Relaxed crystal structures

Bi2Sb2PoSe2 (R-3m), relaxed in r2SCAN+D4:
{"group": "R-3m", "cell": {"a": 4.292, "c": 41.644}, "sites": [["Bi", "6c", 0, 0, 0.281], ["Sb", "6c", 0, 0, 0.1484], ["Se", "6c", 0, 0, 0.4212], ["Po", "3a", 0, 0, 0]]}

Bi2Sb2Se2S (R-3m), relaxed in r2SCAN+D4:
{"group": "R-3m", "cell": {"a": 4.161, "c": 41.214}, "sites": [["Bi", "6c", 0, 0, 0.2903], ["Sb", "6c", 0, 0, 0.1476], ["Se", "6c", 0, 0, 0.414], ["S", "3a", 0, 0, 0]]}

Bi2Sb2Se3 (R-3m), relaxed in r2SCAN+D4:
{"group": "R-3m", "cell": {"a": 4.196, "c": 82.763}, "sites": [["Bi", "6c", 0, 0, 0.0355], ["Bi", "6c", 0, 0, 0.7482], ["Sb", "6c", 0, 0, 0.4661], ["Sb", "6c", 0, 0, 0.8183], ["Se", "6c", 0, 0, 0.6839], ["Se", "6c", 0, 0, 0.3921], ["Se", "6c", 0, 0, 0.1001]]}

Bi2Sb2Se3 (R-3m), relaxed in r2SCAN+D4:
{"group": "R-3m", "cell": {"a": 4.161, "c": 43.096}, "sites": [["Bi", "6c", 0, 0, 0.2887], ["Sb", "6c", 0, 0, 0.185], ["Se", "6c", 0, 0, 0.414], ["Se", "3a", 0, 0, 0]]}
